Relaxed crystal structures

Mg3NiO4 (R-3m), relaxed in r2SCAN:
{"group": "R-3m", "cell": {"a": 2.974, "c": 28.915}, "sites": [["Ni", "3a", 0, 0, 0], ["Mg", "3b", 0, 0, 0.5], ["Mg", "6c", 0, 0, 0.2506], ["O", "6c", 0, 0, 0.1247], ["O", "6c", 0, 0, 0.3751]]}

CsV2I6 (P-31m), relaxed in r2SCAN:
{"group": "P-31m", "cell": {"a": 7.278, "c": 8.791}, "sites": [["Cs", "1a", 0, 0, 0], ["V", "2d", "1/3", "2/3", 0.5], ["I", "6k", 0.3676, 0, 0.318]]}

Li3VCl6 (C2), relaxed in r2SCAN:
{"group": "C2", "cell": {"a": 6.301, "b": 10.717, "c": 6.293, "beta": 109.54}, "sites": [["Li", "2a", 0, 0, 0], ["Li", "2a", 0, 0.3334, 0], ["Li", "2b", 0, 0.5101, 0.5], ["V", "2a", 0, 0.6692, 0], ["Cl", "4c", 0.2265, 0.5115, 0.2372], ["Cl", "4c", 0.2362, 0.8289, 0.2259], ["Cl", "4c", 0.2387, 0.6646, 0.7724]]}

AgReF6 (P42/mcm), relaxed in r2SCAN:
{"group": "P4_2/mcm", "cell": {"a": 5.059, "c": 9.042}, "sites": [["Re", "2a", 0, 0, 0], ["Ag", "2d", 0.5, 0.5, 0.25], ["F", "4j", 0.2628, 0.2628, 0.5], ["F", "8o", 0.1964, 0.1964, 0.1416]]}

NaReF6 (P42/mcm), relaxed in r2SCAN:
{"group": "P4_2/mcm", "cell": {"a": 4.928, "c": 8.857}, "sites": [["Re", "2a", 0, 0, 0], ["Na", "2d", 0.5, 0.5, 0.25], ["F", "4j", 0.2693, 0.2693, 0.5], ["F", "8o", 0.2028, 0.2028, 0.1435]]}

V8O (I4/mmm), relaxed in r2SCAN:
{"group": "I4/mmm", "cell": {"a": 5.924, "c": 6.41}, "sites": [["O", "2a", 0, 0, 0], ["V", "4e", 0, 0, 0.2944], ["V", "8h", 0.2435, 0.2435, 0], ["V", "4d", 0, 0.5, 0.25]]}
